Relaxed structures from a DFT study of CH3CCH adsorbed on Rh(111)

They can include metastable forms and reference structures, such as a clean host or a free molecule. Learned potentials proposed many of the starting structures, and made any amorphous part.

A slab (C3H4Rh64), relaxed in rev-vdW-DF2 with the first 32 atoms held:
71
Lattice="10.7803 0 0 -5.3901 9.336 0 0 0 22.5" pbc="T T F"
Rh 0 1.556 6
Rh 2.695 1.556 6
Rh 5.39 1.556 6
Rh 8.085 1.556 6
Rh -1.347 3.89 6
Rh 1.347 3.89 6
Rh 4.043 3.89 6
Rh 6.738 3.89 6
Rh -2.695 6.224 6
Rh 0 6.224 6
Rh 2.695 6.224 6
Rh 5.39 6.224 6
Rh -4.043 8.558 6
Rh -1.348 8.558 6
Rh 1.348 8.558 6
Rh 4.043 8.558 6
Rh 1.347 0.778 8.2
Rh 4.043 0.778 8.2
Rh 6.738 0.778 8.2
Rh 9.433 0.778 8.2
Rh 0 3.112 8.2
Rh 2.695 3.112 8.2
Rh 5.39 3.112 8.2
Rh 8.085 3.112 8.2
Rh -1.347 5.446 8.2
Rh 1.347 5.446 8.2
Rh 4.043 5.446 8.2
Rh 6.738 5.446 8.2
Rh -2.695 7.78 8.2
Rh 0 7.78 8.2
Rh 2.695 7.78 8.2
Rh 5.39 7.78 8.2
Rh 0 0.003 10.363
Rh 2.694 0.005 10.368
Rh 5.386 0.002 10.363
Rh 8.083 0.001 10.363
Rh -1.353 2.343 10.38
Rh 1.338 2.347 10.368
Rh 4.033 2.34 10.361
Rh 6.734 2.337 10.363
Rh -2.697 4.674 10.368
Rh -0.007 4.672 10.351
Rh 2.679 4.67 10.368
Rh 5.386 4.667 10.368
Rh -4.038 7 10.363
Rh -1.353 7 10.368
Rh 1.338 7.002 10.38
Rh 4.04 7.001 10.363
Rh -0.007 1.524 12.524
Rh 8.069 1.542 12.533
Rh 2.676 1.573 12.531
Rh 5.374 1.566 12.528
Rh 4.018 3.898 12.531
Rh 6.694 3.872 12.532
Rh 2.72 6.246 12.524
Rh 5.403 6.222 12.53
Rh -4.035 8.548 12.53
Rh -1.354 8.605 12.532
Rh 1.351 8.579 12.533
Rh 4.049 8.554 12.527
Rh -1.393 3.815 12.62
Rh 1.329 3.901 12.603
Rh -2.699 6.226 12.596
Rh 0.042 6.301 12.62
C -0.094 4.722 14.045
C -1.333 5.437 14.001
H -1.822 5.72 14.948
H 1.506 3.803 15.233
C 0.557 4.345 15.358
H -0.13 3.702 15.933
H 0.762 5.26 15.938

A slab (C3H4Rh64), relaxed in rev-vdW-DF2 with the first 32 atoms held:
71
Lattice="10.7803 0 0 -5.3901 9.336 0 0 0 22.5" pbc="T T F"
Rh 0 1.556 6
Rh 2.695 1.556 6
Rh 5.39 1.556 6
Rh 8.085 1.556 6
Rh -1.347 3.89 6
Rh 1.347 3.89 6
Rh 4.043 3.89 6
Rh 6.738 3.89 6
Rh -2.695 6.224 6
Rh 0 6.224 6
Rh 2.695 6.224 6
Rh 5.39 6.224 6
Rh -4.043 8.558 6
Rh -1.348 8.558 6
Rh 1.348 8.558 6
Rh 4.043 8.558 6
Rh 1.347 0.778 8.2
Rh 4.043 0.778 8.2
Rh 6.738 0.778 8.2
Rh 9.433 0.778 8.2
Rh 0 3.112 8.2
Rh 2.695 3.112 8.2
Rh 5.39 3.112 8.2
Rh 8.085 3.112 8.2
Rh -1.347 5.446 8.2
Rh 1.347 5.446 8.2
Rh 4.043 5.446 8.2
Rh 6.738 5.446 8.2
Rh -2.695 7.78 8.2
Rh 0 7.78 8.2
Rh 2.695 7.78 8.2
Rh 5.39 7.78 8.2
Rh 2.693 0.009 10.365
Rh 5.393 0.005 10.364
Rh 8.076 0.009 10.364
Rh 10.772 0.008 10.363
Rh 1.341 2.341 10.369
Rh 4.051 2.337 10.374
Rh 6.732 2.337 10.37
Rh 9.415 2.336 10.371
Rh -0.013 4.673 10.364
Rh 2.702 4.672 10.365
Rh 5.393 4.667 10.374
Rh 8.073 4.666 10.379
Rh -1.356 7.01 10.368
Rh 1.344 7.017 10.365
Rh 4.04 7.01 10.372
Rh 6.733 7.004 10.366
Rh 0.006 1.563 12.533
Rh 2.666 1.562 12.533
Rh -1.319 3.923 12.52
Rh 1.339 3.906 12.528
Rh 3.999 3.926 12.528
Rh -2.705 6.241 12.533
Rh -0.002 6.242 12.53
Rh 2.686 6.244 12.531
Rh 5.386 6.243 12.536
Rh -4.049 8.564 12.528
Rh -1.353 8.577 12.533
Rh 1.341 8.562 12.528
Rh 4.03 8.58 12.536
Rh 5.346 1.552 12.613
Rh 8.105 1.558 12.638
Rh 6.734 3.905 12.65
C 6.02 2.595 14.185
C 7.415 2.595 14.234
H 5.363 2.864 15.023
H -1.518 3.258 15.172
C 8.257 2.898 15.439
H 8.383 1.976 16.033
H 7.765 3.656 16.072
